Relaxed point defects in In4GeSe4 (Pa-3)

Each is one defect in a periodic cell, named by the atoms that it adds and removes. Nearby atoms may have rearranged, and its site needn't be the most stable one. Unless it was free, the lattice is the bulk crystal's, which may come from another functional.

One interstitial H atom (Ge8HIn32Se32, charge -1), loosely relaxed in r2SCAN:
73
Lattice="12.6857 0 0 0 12.6857 0 0 0 12.6857" pbc="T T T"
H 11.593 0.649 0.499
In 7.133 9.218 0.493
In 11.822 2.655 0.563
In 10.039 12.328 0.722
In 9.164 5.787 0.779
Se 11.719 5.311 0.927
Se 9.615 8.444 0.924
Se 7.418 11.771 0.932
Se 9.198 2.285 1.014
Ge 5.098 7.674 1.254
Ge 1.345 1.416 1.375
Se 5.525 3.144 2.138
Se 0.965 9.476 2.1
In 5.862 5.67 2.823
In 3.543 9.171 2.774
In 0.543 12.008 2.799
In 2.967 2.817 2.858
Se 2.155 5.398 3.093
Se 4.249 11.75 3.074
Se 8.493 5.498 3.333
Se 10.588 11.739 3.256
In 12.192 5.579 3.473
In 9.896 9.16 3.492
In 6.902 11.967 3.477
In 9.09 2.887 3.583
Se 11.704 3.091 4.221
Se 7.299 9.441 4.173
Ge 11.417 7.61 5.003
Ge 7.631 1.278 5.074
Se 5.385 5.367 5.387
Se 3.282 8.468 5.364
Se 0.98 11.714 5.382
Se 3.117 2.116 5.454
In 2.819 5.83 5.599
In 3.545 12.161 5.59
In 0.757 9.141 5.785
In 5.622 2.802 5.876
In 7.074 9.866 6.815
In 11.945 3.506 6.86
In 9.871 6.806 7.007
In 9.159 0.505 7.088
Se 9.589 10.54 7.2
Se 11.729 0.937 7.298
Se 9.414 4.174 7.288
Se 7.309 7.299 7.284
Ge 1.292 5.042 7.622
Ge 5.064 11.402 7.618
Se 0.962 9.565 8.433
Se 5.394 3.256 8.507
In 3.537 9.887 9.145
In 5.811 0.728 9.182
In 2.799 3.527 9.17
In 0.533 7.061 9.151
Se 4.213 7.296 9.414
Se 2.105 0.953 9.46
Se 10.569 7.17 9.524
Se 8.451 0.934 9.603
In 9.88 9.746 9.747
In 12.128 0.645 9.885
In 9.153 3.521 9.893
In 6.854 7.062 9.859
Se 7.294 9.571 10.519
Se 11.707 3.165 10.604
Ge 11.281 11.26 11.317
Ge 7.635 5.06 11.412
Se 3.123 4.225 11.75
Se 0.968 7.275 11.723
Se 3.214 10.578 11.717
Se 5.363 0.937 11.753
In 3.545 6.869 11.94
In 2.773 0.552 11.99
In 0.696 9.859 12.123
In 5.637 3.503 12.17

One interstitial H atom (Ge8HIn32Se32, atomic moments summing to 0.6 μB), loosely relaxed in r2SCAN:
73
Lattice="12.6857 0 0 0 12.6857 0 0 0 12.6857" pbc="T T T"
In 11.954 2.789 0.548
In 7.105 9.14 0.545
In 9.231 5.786 0.806
In 9.891 12.154 0.767
Se 9.438 2.113 0.98
Se 11.781 5.366 0.991
Se 9.615 8.443 0.976
Se 7.323 11.71 0.974
Ge 1.285 1.252 1.304
Ge 5.081 7.59 1.282
Se 5.39 3.059 2.128
Se 0.948 9.402 2.135
In 2.81 2.779 2.822
In 5.825 5.565 2.825
In 3.543 9.132 2.819
In 0.525 11.911 2.828
Se 2.138 5.366 3.099
Se 4.228 11.729 3.086
Se 8.467 5.364 3.294
Se 10.569 11.719 3.279
In 6.868 11.926 3.542
In 9.156 2.782 3.57
In 12.188 5.575 3.568
In 9.897 9.135 3.555
Se 11.739 3.066 4.245
Se 7.31 9.415 4.226
Ge 7.629 1.258 5.087
Ge 11.423 7.617 5.079
Se 3.086 2.106 5.404
Se 5.392 5.356 5.396
Se 3.27 8.446 5.415
Se 0.963 11.719 5.4
In 2.823 5.809 5.609
In 3.536 12.152 5.594
In 5.6 2.79 5.846
In 0.761 9.147 5.841
In 11.922 3.528 6.888
In 7.098 9.883 6.862
In 9.148 0.512 7.128
In 9.883 6.856 7.093
Se 11.719 0.957 7.33
Se 9.412 4.229 7.296
Se 7.307 7.307 7.276
Se 9.61 10.558 7.313
Ge 1.276 5.052 7.626
Ge 5.058 11.394 7.623
Se 5.384 3.242 8.488
Se 0.952 9.595 8.481
In 3.536 9.875 9.15
In 5.819 0.724 9.159
In 2.793 3.528 9.151
In 0.514 7.08 9.157
Se 2.119 0.944 9.436
Se 4.227 7.294 9.431
Se 8.445 0.929 9.635
Se 10.559 7.295 9.611
In 6.879 7.127 9.827
In 12.164 0.756 9.9
In 9.125 3.556 9.924
In 9.895 9.886 9.896
Se 11.751 3.263 10.604
Se 7.312 9.612 10.585
Ge 11.422 11.401 11.422
Ge 7.423 5.25 11.625
Se 5.37 0.894 11.737
Se 3.066 4.211 11.736
Se 0.964 7.284 11.724
Se 3.261 10.543 11.738
In 2.794 0.491 11.948
In 3.535 6.853 11.941
In 5.552 3.444 12.157
In 0.75 9.852 12.182
H 6.473 6.189 12.591

One interstitial Cu atom (CuGe8In32Se32, charge +3), loosely relaxed in r2SCAN:
73
Lattice="12.6857 0 0 0 12.6857 0 0 0 12.6857" pbc="T T T"
In 11.953 2.716 0.506
Cu 1.412 5.533 0.517
In 7.138 9.205 0.483
In 9.11 5.936 0.648
In 9.859 12.2 0.737
Se 9.419 2.159 0.945
Se 9.656 8.513 0.935
Se 7.286 11.773 0.916
Se 11.754 5.328 1.027
Ge 1.29 1.217 1.321
Ge 5.141 7.694 1.329
Se 5.447 3.103 2.181
Se 0.94 9.389 2.166
In 2.868 2.714 2.823
In 5.896 5.637 2.816
In 3.543 9.204 2.792
Se 2.12 5.322 2.901
In 0.477 11.91 2.872
Se 4.193 11.784 3.081
Se 8.549 5.41 3.192
Se 10.524 11.742 3.256
In 9.154 2.806 3.533
In 9.854 9.156 3.547
In 6.83 11.982 3.503
In 12.157 5.588 3.638
Se 11.746 3.05 4.21
Se 7.267 9.46 4.178
Ge 7.629 1.285 5.071
Ge 11.394 7.663 5.092
Se 3.107 2.17 5.418
Se 5.365 5.408 5.378
Se 3.231 8.463 5.361
Se 0.964 11.755 5.432
In 2.799 5.859 5.582
In 3.537 12.202 5.612
In 5.636 2.832 5.89
In 0.737 9.19 5.862
In 11.893 3.448 6.846
In 7.055 9.872 6.821
In 9.134 0.468 7.092
In 9.88 6.824 7.098
Se 7.293 7.276 7.212
Se 11.707 0.894 7.316
Se 9.408 4.197 7.295
Se 9.585 10.511 7.269
Ge 1.243 4.991 7.571
Ge 5.057 11.418 7.632
Se 5.376 3.277 8.53
Se 0.935 9.562 8.515
In 2.775 3.52 9.147
In 0.462 7.023 9.073
In 3.52 9.888 9.141
In 5.825 0.746 9.19
Se 4.236 7.293 9.349
Se 2.139 0.941 9.457
Se 8.461 0.905 9.613
Se 10.543 7.279 9.63
In 6.876 7.065 9.788
In 9.877 9.877 9.85
In 12.191 0.736 9.877
In 9.167 3.472 9.871
Se 7.298 9.569 10.519
Se 11.748 3.254 10.574
Ge 7.626 5.041 11.323
Ge 11.37 11.413 11.402
Se 1.097 7.34 11.654
Se 3.229 10.509 11.744
Se 5.36 0.981 11.77
Se 3.061 4.294 11.803
In 3.743 6.998 11.889
In 2.799 0.468 11.971
In 5.631 3.543 12.259
In 0.686 9.937 12.271

One interstitial Cu atom (CuGe8In32Se32, charge -1), loosely relaxed in r2SCAN:
73
Lattice="12.6857 0 0 0 12.6857 0 0 0 12.6857" pbc="T T T"
In 12.059 2.83 0.593
In 7.222 9.124 0.576
In 9.898 11.965 0.818
Se 11.479 5.42 0.903
Se 7.297 11.743 0.944
Se 9.489 2.073 1.011
In 8.78 6.206 1.017
Se 9.851 8.837 1.053
Ge 1.373 1.26 1.31
Ge 5.126 7.642 1.331
Se 5.424 3.122 2.125
Se 0.902 9.46 2.138
In 2.853 2.843 2.81
In 3.505 9.135 2.8
In 5.91 5.619 2.877
In 0.538 11.97 2.87
Se 2.097 5.413 3.031
Se 4.215 11.727 3.092
In 12.106 5.626 3.449
Se 10.591 11.912 3.386
In 6.852 11.935 3.509
In 9.221 2.821 3.591
Se 8.496 5.374 3.604
In 9.978 9.314 3.663
Se 11.837 3.074 4.148
Se 7.35 9.439 4.235
Ge 7.649 1.26 5.026
Ge 11.44 7.641 5.072
Se 3.097 2.113 5.388
Se 5.324 5.36 5.42
Se 3.288 8.447 5.402
Se 0.976 11.711 5.441
In 2.762 5.816 5.564
In 3.544 12.156 5.603
In 5.621 2.79 5.8
In 0.789 9.129 5.866
In 11.964 3.522 6.806
In 7.102 9.849 6.88
In 9.156 0.415 7.031
Se 9.447 4.223 6.984
In 9.873 6.859 7.045
Se 11.705 0.966 7.322
Se 7.303 7.282 7.325
Se 9.65 10.476 7.27
Ge 1.28 5.049 7.623
Ge 5.053 11.366 7.63
Se 5.41 3.198 8.45
Se 0.975 9.545 8.508
In 2.826 3.537 9.139
In 5.825 0.681 9.162
In 0.511 7.033 9.208
In 3.559 9.823 9.16
Se 8.452 0.74 9.542
Se 2.049 0.988 9.453
In 8.778 3.449 9.506
Se 4.279 7.262 9.473
Se 10.559 7.251 9.583
In 12.073 0.853 9.921
In 6.943 7.028 9.916
In 9.934 9.863 9.88
Se 11.538 3.353 10.574
Se 7.366 9.546 10.607
Ge 7.691 4.984 11.43
Ge 11.431 11.43 11.407
Se 5.371 0.962 11.723
Se 3.061 4.219 11.73
Se 3.27 10.54 11.736
Se 0.992 7.275 11.779
In 2.817 0.49 11.915
In 3.58 6.852 11.986
In 5.587 3.549 12.147
Cu 9.779 4.049 12.193
In 0.743 9.858 12.169

One interstitial Cu atom (CuGe8In32Se32, atomic moments summing to 0.7 μB), loosely relaxed in r2SCAN:
73
Lattice="12.6857 0 0 0 12.6857 0 0 0 12.6857" pbc="T T T"
In 7.086 9.191 0.523
In 12.089 2.766 0.629
In 9.888 12.09 0.745
Se 11.657 5.364 0.932
In 9.036 6.001 0.931
Se 9.48 2.11 1.015
Se 9.643 8.575 0.985
Se 7.307 11.76 0.956
Ge 1.395 1.204 1.34
Ge 5.077 7.627 1.291
Se 0.938 9.39 2.135
Se 5.427 3.093 2.164
In 3.535 9.141 2.809
In 2.853 2.797 2.859
In 5.831 5.617 2.856
In 0.535 11.896 2.856
Se 2.127 5.382 3.067
Se 4.206 11.736 3.079
Se 10.576 11.797 3.281
Se 8.469 5.434 3.432
In 12.171 5.617 3.51
In 6.841 11.943 3.527
In 9.165 2.851 3.615
In 9.901 9.217 3.591
Se 11.775 3.088 4.19
Se 7.304 9.435 4.222
Ge 7.621 1.272 5.059
Ge 11.432 7.647 5.06
Se 3.093 2.116 5.439
Se 5.359 5.378 5.417
Se 3.289 8.467 5.4
Se 0.955 11.722 5.427
In 2.794 5.834 5.594
In 3.529 12.158 5.603
In 5.609 2.812 5.849
In 0.779 9.149 5.856
In 11.955 3.538 6.84
In 7.097 9.88 6.867
In 9.164 0.466 7.053
Se 9.413 4.244 7.116
In 9.872 6.898 7.06
Se 11.719 0.978 7.333
Se 7.302 7.311 7.308
Se 9.635 10.523 7.274
Ge 1.285 5.063 7.631
Ge 5.053 11.389 7.628
Se 5.42 3.246 8.494
Se 0.967 9.583 8.494
In 3.557 9.833 9.148
In 5.813 0.717 9.16
In 2.823 3.553 9.163
In 0.511 7.073 9.175
Se 4.261 7.259 9.444
Se 2.081 0.983 9.457
Se 8.455 0.872 9.567
In 8.928 3.505 9.618
Se 10.553 7.281 9.589
In 12.121 0.79 9.915
In 6.92 7.094 9.889
In 9.909 9.879 9.871
Se 11.653 3.318 10.591
Se 7.327 9.617 10.565
Ge 11.441 11.391 11.404
Ge 7.615 5.051 11.466
Se 5.389 0.96 11.731
Se 0.971 7.284 11.745
Se 3.295 10.53 11.738
Se 3.056 4.211 11.76
In 2.835 0.482 11.925
In 3.545 6.846 11.952
Cu 9.811 3.963 12.083
In 5.567 3.527 12.205
In 0.781 9.856 12.181

One interstitial Cu atom (CuGe8In32Se32, charge +2, atomic moments summing to 0.8 μB), loosely relaxed in r2SCAN:
73
Lattice="12.6857 0 0 0 12.6857 0 0 0 12.6857" pbc="T T T"
In 11.941 2.71 0.504
Cu 1.401 5.529 0.521
In 7.147 9.202 0.505
In 9.099 5.915 0.666
In 9.863 12.182 0.754
Se 9.414 2.141 0.949
Se 9.661 8.492 0.949
Se 7.296 11.763 0.935
Se 11.733 5.317 1.03
Ge 1.284 1.211 1.303
Ge 5.146 7.679 1.319
Se 5.426 3.094 2.152
Se 0.956 9.382 2.151
In 2.851 2.708 2.808
In 5.878 5.616 2.81
In 3.556 9.191 2.79
Se 2.097 5.318 2.91
In 0.494 11.901 2.862
Se 4.208 11.767 3.077
Se 8.534 5.395 3.204
Se 10.548 11.728 3.266
In 9.14 2.792 3.538
In 6.85 11.953 3.514
In 12.141 5.581 3.638
In 9.867 9.145 3.558
Se 11.733 3.047 4.213
Se 7.281 9.438 4.201
Ge 7.621 1.272 5.076
Ge 11.398 7.652 5.111
Se 3.088 2.15 5.403
Se 5.372 5.391 5.365
Se 3.248 8.455 5.36
Se 0.966 11.736 5.424
In 2.817 5.847 5.562
In 3.538 12.188 5.604
In 5.611 2.819 5.862
In 0.748 9.171 5.859
In 11.889 3.471 6.848
In 7.081 9.879 6.842
In 9.138 0.484 7.102
In 9.873 6.841 7.12
Se 7.302 7.295 7.245
Se 11.71 0.918 7.312
Se 9.402 4.208 7.301
Se 9.604 10.531 7.288
Ge 1.244 5.009 7.554
Ge 5.07 11.429 7.626
Se 5.369 3.288 8.507
Se 0.951 9.571 8.51
In 2.772 3.528 9.122
In 0.475 7.038 9.07
In 3.54 9.898 9.134
In 5.817 0.765 9.177
Se 2.123 0.955 9.445
Se 4.241 7.303 9.354
Se 8.455 0.929 9.62
Se 10.56 7.278 9.642
In 6.883 7.088 9.807
In 12.172 0.747 9.875
In 9.149 3.497 9.879
In 9.889 9.878 9.87
Se 7.31 9.583 10.548
Se 11.735 3.267 10.575
Ge 7.607 5.058 11.342
Ge 11.379 11.421 11.407
Se 5.352 0.992 11.749
Se 1.084 7.349 11.655
Se 3.249 10.526 11.738
Se 3.045 4.312 11.777
In 3.727 7 11.888
In 2.802 0.484 11.951
In 5.607 3.543 12.226
In 0.713 9.948 12.252

One interstitial Cu atom (CuGe16In64Se64, charge +1), relaxed in r2SCAN:
145
Lattice="12.6857 12.6857 0 12.6857 0 -12.6857 0 12.6857 -12.6857" pbc="T T T"
Ge 13.959 13.904 -24.104
In 13.205 11.883 -22.562
In 15.503 15.393 -22.58
In 18.528 18.274 -22.575
Se 10.566 11.724 -22.105
Se 21.154 18.068 -22.11
In 22.576 21.825 -21.827
Se 19.986 22.101 -21.16
Se 11.712 15.72 -21.144
Ge 24.1 20.297 -20.305
Se 13.65 11.715 -19.991
Se 15.762 14.798 -19.992
Se 18.044 18.067 -20.019
Se 15.948 21.138 -20.026
In 16.223 12.147 -19.792
In 15.491 18.518 -19.819
In 13.444 9.144 -19.557
In 18.28 15.491 -19.566
In 11.909 16.194 -18.501
In 19.782 22.561 -18.518
In 9.144 13.199 -18.274
In 22.559 19.547 -18.283
Se 9.609 10.555 -18.083
Se 11.717 13.63 -18.07
Se 22.101 16.905 -18.086
Se 19.99 19.985 -18.089
Ge 17.763 11.414 -17.762
Ge 13.941 17.739 -17.789
Ge 17.756 24.1 -17.759
Se 13.639 9.586 -16.903
Se 18.08 15.958 -16.931
In 13.19 7.066 -16.27
In 15.495 16.23 -16.263
In 16.226 9.898 -16.248
In 5.81 13.449 -16.222
In 18.51 13.445 -16.229
In 13.214 19.781 -16.247
In 16.234 22.568 -16.243
Se 14.807 13.646 -15.972
Se 16.904 19.982 -15.975
Se 10.573 7.293 -15.762
Se 8.449 13.645 -15.763
Se 21.154 13.636 -15.769
Se 10.574 19.981 -15.762
In 9.889 9.885 -15.499
In 12.167 13.448 -15.5
In 9.137 16.223 -15.485
In 21.835 16.216 -15.506
In 19.54 19.785 -15.524
Se 11.732 3.265 -14.796
Se 7.306 9.603 -14.824
Se 19.997 9.611 -14.812
Se 11.726 15.96 -14.819
Ge 11.392 11.425 -13.971
Ge 20.287 17.739 -14.013
Ge 7.619 17.76 -13.961
Se 13.717 7.356 -13.69
Se 3.274 10.551 -13.656
Se 15.954 10.568 -13.656
Se 18.069 13.645 -13.658
Se 15.753 16.905 -13.674
Se 13.65 19.978 -13.676
Se 15.731 4.285 -13.632
Se 5.36 13.671 -13.648
In 16.34 6.977 -13.487
In 2.801 13.178 -13.454
In 15.497 13.223 -13.456
In 16.221 19.546 -13.459
In 13.435 9.939 -13.177
In 5.597 16.227 -13.175
In 18.262 16.217 -13.222
In 13.443 22.547 -13.221
In 11.91 2.721 -12.17
In 7.099 9.152 -12.181
In 19.83 9.163 -12.168
In 11.93 15.494 -12.174
Cu 14.173 5.469 -12.135
In 9.114 5.852 -11.998
In 22.566 12.145 -11.936
In 9.868 12.169 -11.934
In 9.165 18.51 -11.937
Se 11.724 5.305 -11.676
Se 9.627 8.461 -11.743
Se 7.298 11.721 -11.739
Se 19.994 11.729 -11.733
Se 9.415 14.809 -11.74
Se 22.083 14.788 -11.738
Se 11.732 18.064 -11.731
Se 9.646 21.148 -11.73
Ge 5.072 7.615 -11.428
Ge 17.805 7.649 -11.398
Ge 13.962 13.957 -11.42
Se 13.65 9.408 -10.567
Se 5.392 15.753 -10.555
Se 18.076 15.76 -10.582
Se 13.644 22.066 -10.581
In 5.829 5.585 -9.896
In 3.544 9.131 -9.895
In 16.244 9.171 -9.911
In 13.206 11.931 -9.879
In 15.489 15.483 -9.899
Se 14.757 5.316 -9.729
Se 4.218 11.721 -9.622
Se 16.907 11.744 -9.623
Se 14.807 18.068 -9.633
Se 8.493 5.379 -9.471
Se 10.565 11.718 -9.426
In 9.123 2.783 -9.154
In 6.861 11.924 -9.165
In 19.552 11.929 -9.159
In 9.144 15.477 -9.153
In 12.167 18.27 -9.161
In 12.104 5.553 -9.082
In 9.879 9.138 -9.149
Se 7.295 9.409 -8.48
Se 11.729 15.752 -8.484
Ge 7.606 1.271 -7.615
Ge 11.402 7.63 -7.604
Ge 7.62 13.953 -7.631
Se 5.398 5.382 -7.323
Se 3.273 8.456 -7.306
Se 13.652 11.726 -7.313
Se 15.755 14.81 -7.308
In 2.825 5.816 -7.131
In 16.223 12.171 -7.104
In 5.579 2.814 -6.862
In 13.444 9.158 -6.879
In 11.918 16.206 -5.85
In 7.103 9.874 -5.835
In 9.876 6.857 -5.58
In 9.148 13.197 -5.598
Se 9.405 4.217 -5.387
Se 7.31 7.302 -5.394
Se 9.616 10.559 -5.396
Se 11.719 13.642 -5.393
Ge 1.269 5.052 -5.115
Se 5.351 3.282 -4.208
Se 13.649 9.608 -4.243
In 2.752 3.514 -3.579
Se 4.256 7.31 -3.317
Se 14.794 13.627 -3.276
In 6.899 7.103 -2.826
In 9.897 9.884 -2.811
In 12.15 13.435 -2.823
Ge 11.417 11.406 -1.282

One interstitial Al atom (AlGe8In32Se32, charge +3), loosely relaxed in r2SCAN:
73
Lattice="12.6857 0 0 0 12.6857 0 0 0 12.6857" pbc="T T T"
In 11.873 2.567 0.489
Al 1.315 5.518 0.509
In 7.187 9.207 0.507
In 9.008 5.954 0.647
In 9.842 12.149 0.768
Se 9.358 2.102 0.943
Se 7.278 11.756 0.936
Se 11.69 5.209 1.017
Se 9.705 8.482 0.957
Ge 1.28 1.167 1.297
Ge 5.193 7.688 1.333
Se 5.434 3.088 2.154
Se 0.975 9.371 2.171
In 2.863 2.669 2.779
Se 2.113 5.356 2.816
In 5.886 5.609 2.816
In 3.583 9.209 2.782
In 0.495 11.884 2.895
Se 4.208 11.783 3.076
Se 8.548 5.387 3.19
Se 10.547 11.714 3.274
In 9.144 2.774 3.534
In 6.854 11.954 3.52
In 9.859 9.137 3.577
In 12.124 5.576 3.655
Se 11.75 3.042 4.207
Se 7.277 9.436 4.199
Ge 7.624 1.272 5.086
Ge 11.412 7.663 5.126
Se 3.07 2.173 5.385
Se 5.383 5.391 5.365
Se 3.269 8.484 5.367
Se 0.969 11.743 5.449
In 3.543 12.204 5.603
In 2.874 5.907 5.688
In 5.6 2.815 5.857
In 0.762 9.18 5.868
In 11.845 3.463 6.833
In 7.104 9.891 6.843
In 9.136 0.482 7.115
In 9.891 6.844 7.138
Se 7.331 7.307 7.228
Se 11.708 0.92 7.307
Se 9.377 4.218 7.304
Se 9.627 10.535 7.293
Ge 1.192 5.003 7.557
Ge 5.085 11.441 7.619
Se 5.339 3.296 8.512
Se 0.946 9.553 8.531
In 2.735 3.451 9.026
In 0.46 7.034 9.087
In 3.54 9.919 9.113
In 5.823 0.77 9.177
Se 4.252 7.311 9.298
Se 2.103 0.913 9.437
Se 8.456 0.931 9.636
Se 10.569 7.261 9.678
In 6.895 7.12 9.77
In 12.146 0.744 9.868
In 9.146 3.494 9.879
In 9.904 9.87 9.871
Se 11.73 3.266 10.588
Se 7.322 9.594 10.551
Ge 7.575 5.077 11.301
Ge 11.367 11.429 11.415
Se 5.347 1.015 11.748
Se 1.165 7.4 11.712
Se 3.277 10.533 11.734
Se 2.968 4.349 11.781
In 3.846 7.082 11.834
In 2.812 0.482 11.942
In 5.621 3.54 12.245
In 0.739 10.033 12.299

One interstitial Al atom (AlGe8In32Se32, charge +1), relaxed in r2SCAN:
73
Lattice="12.6857 0 0 0 12.6857 0 0 0 12.6857" pbc="T T T"
In 12.164 2.762 0.191
In 9.083 6.133 0.524
In 7.066 9.259 0.476
Se 9.614 2.227 0.688
In 9.92 12.228 0.715
Se 9.667 8.679 0.851
Se 7.334 11.83 0.97
Ge 1.382 1.271 1.244
Se 11.517 5.188 1.157
Ge 5.074 7.661 1.259
Se 5.482 3.087 2.106
Se 0.913 9.441 2.144
In 2.862 2.859 2.747
Al 10.03 3.666 2.661
In 5.871 5.615 2.755
In 3.511 9.143 2.799
In 0.532 11.978 2.817
Se 2.342 5.506 2.994
Se 4.175 11.728 3.042
Se 8.557 5.614 3.073
Se 10.559 11.831 3.248
In 9.917 9.211 3.493
In 6.798 11.812 3.516
In 12.485 5.84 3.584
Se 12 3.289 4.119
In 8.533 2.133 4.186
Se 7.33 9.338 4.19
Ge 11.436 7.747 5.078
Se 2.994 2.151 5.332
Se 5.49 5.358 5.341
Se 3.293 8.498 5.404
Se 0.981 11.762 5.387
In 2.92 5.859 5.602
In 3.556 12.192 5.581
Ge 6.971 0.627 5.702
In 5.474 2.814 5.861
In 0.784 9.214 5.887
In 11.955 3.579 6.804
In 7.078 9.902 6.841
In 9.855 6.882 7.048
In 9.145 0.449 7.221
Se 11.689 0.989 7.187
Se 9.419 4.223 7.182
Se 7.285 7.33 7.27
Se 9.618 10.514 7.305
Ge 1.318 5.076 7.595
Ge 5.028 11.39 7.642
Se 5.378 3.283 8.489
Se 0.909 9.587 8.523
In 5.832 0.753 9.13
In 2.797 3.542 9.161
In 0.498 7.059 9.18
In 3.504 9.867 9.165
Se 2.146 0.942 9.391
Se 4.149 7.269 9.434
Se 10.53 7.259 9.583
Se 8.479 0.999 9.695
In 12.195 0.73 9.759
In 9.186 3.586 9.808
In 6.782 7.12 9.815
In 9.872 9.852 9.89
Se 11.831 3.34 10.332
Se 7.269 9.627 10.525
Ge 7.6 5.096 11.289
Ge 11.419 11.418 11.359
Se 5.395 0.956 11.703
Se 3.085 4.196 11.758
Se 0.883 7.228 11.789
Se 3.244 10.499 11.768
In 2.851 0.449 11.901
In 3.489 6.848 11.961
In 5.621 3.524 12.137
In 0.717 9.835 12.175

One interstitial Al atom (AlGe8In32Se32, charge +2, atomic moments summing to 0.6 μB), relaxed in r2SCAN:
73
Lattice="12.6857 0 0 0 12.6857 0 0 0 12.6857" pbc="T T T"
In 11.872 2.591 0.49
Al 1.319 5.473 0.501
In 7.174 9.194 0.517
In 9.023 5.93 0.667
In 9.844 12.142 0.77
Se 9.359 2.097 0.948
Se 7.279 11.75 0.936
Se 11.662 5.224 0.989
Se 9.694 8.484 0.963
Ge 1.279 1.188 1.297
Ge 5.177 7.671 1.335
Se 5.41 3.095 2.151
Se 0.982 9.384 2.174
In 2.838 2.707 2.793
In 5.877 5.607 2.846
In 3.59 9.2 2.809
Se 2.102 5.382 2.851
In 0.505 11.899 2.894
Se 4.212 11.783 3.069
Se 8.532 5.385 3.216
Se 10.557 11.72 3.276
In 9.15 2.778 3.536
In 6.856 11.954 3.517
In 12.135 5.576 3.634
In 9.872 9.14 3.576
Se 11.748 3.048 4.211
Se 7.285 9.438 4.202
Ge 7.617 1.277 5.074
Ge 11.43 7.658 5.115
Se 3.071 2.171 5.387
Se 5.394 5.398 5.389
Se 3.311 8.504 5.389
Se 0.967 11.74 5.45
In 2.825 5.875 5.58
In 3.542 12.199 5.597
In 5.605 2.828 5.842
In 0.795 9.167 5.863
In 7.095 9.893 6.847
In 11.88 3.496 6.852
In 9.13 0.497 7.107
In 9.895 6.851 7.127
Se 7.332 7.315 7.235
Se 11.7 0.939 7.303
Se 9.389 4.225 7.301
Se 9.618 10.549 7.295
Ge 1.24 5.019 7.565
Ge 5.077 11.443 7.623
Se 5.358 3.28 8.486
Se 0.942 9.542 8.522
In 2.745 3.449 9.045
In 0.46 7.008 9.11
In 3.529 9.915 9.115
In 5.827 0.772 9.176
Se 4.254 7.314 9.302
Se 2.105 0.88 9.434
Se 8.461 0.936 9.632
Se 10.553 7.273 9.671
In 6.9 7.114 9.78
In 12.152 0.733 9.858
In 9.134 3.507 9.879
In 9.893 9.875 9.872
Se 11.724 3.25 10.585
Se 7.314 9.596 10.561
Ge 7.567 5.076 11.325
Ge 11.37 11.424 11.415
Se 5.347 1.004 11.749
Se 2.995 4.343 11.726
Se 1.146 7.39 11.719
Se 3.279 10.526 11.741
In 3.826 7.065 11.833
In 2.81 0.477 11.942
In 5.595 3.542 12.232
In 0.74 10.013 12.291

One interstitial B atom (BGe8In32Se32, charge +3), loosely relaxed in r2SCAN:
73
Lattice="12.6857 0 0 0 12.6857 0 0 0 12.6857" pbc="T T T"
In 11.877 2.601 0.45
In 6.978 9.253 0.5
In 9.978 11.406 0.714
Se 7.41 11.841 0.862
Se 9.562 8.619 1.037
Se 11.331 5.24 1.147
Se 9.267 2.579 1.244
Ge 1.286 1.216 1.316
Ge 5.03 7.653 1.284
B 9.639 4.427 1.759
Se 5.383 3.053 2.131
Se 0.938 9.389 2.152
In 5.798 5.571 2.73
In 2.777 2.824 2.797
In 3.523 9.164 2.838
In 0.524 11.891 2.862
Se 2.116 5.43 3.04
Se 4.23 11.755 3.029
Se 8.589 5.391 3.115
Se 10.558 11.763 3.246
In 6.88 11.977 3.422
In 12.267 5.679 3.744
In 9.883 9.216 3.774
In 9.179 2.898 4.168
Se 7.279 9.472 4.177
Se 11.818 3.12 4.259
Ge 7.502 1.174 5.189
Ge 11.439 7.687 5.237
Se 5.461 5.358 5.315
Se 3.026 2.154 5.384
Se 3.311 8.479 5.427
Se 0.978 11.73 5.425
In 3.548 12.204 5.548
In 2.889 5.847 5.575
In 5.523 2.805 5.86
In 0.821 9.183 5.927
In 7.047 9.91 6.827
In 12.036 3.505 6.915
In 9.125 0.435 7.153
Se 9.468 4.185 7.204
In 9.821 6.824 7.162
Se 7.273 7.325 7.192
Se 11.691 0.937 7.286
Se 9.603 10.497 7.253
Ge 1.36 5.058 7.623
Ge 5.029 11.434 7.604
Se 5.415 3.265 8.491
Se 0.915 9.582 8.556
In 5.793 0.733 9.169
In 2.841 3.53 9.172
In 0.651 7.04 9.236
In 3.507 9.943 9.155
Se 2.123 0.953 9.428
Se 4.062 7.323 9.427
Se 8.439 0.838 9.664
In 9.059 3.401 9.749
In 6.671 7.074 9.696
Se 10.595 7.286 9.706
In 12.189 0.752 9.839
In 9.866 9.908 9.839
Se 7.299 9.512 10.537
Se 11.626 3.247 10.571
Ge 7.459 4.993 11.107
Ge 11.533 11.328 11.308
Se 5.348 0.922 11.741
Se 3.069 4.198 11.756
Se 3.294 10.523 11.761
In 2.781 0.473 11.938
Se 0.883 7.164 11.854
In 3.494 6.83 11.979
In 5.552 3.471 12.205
In 9.434 6.449 12.151
In 0.806 9.77 12.181
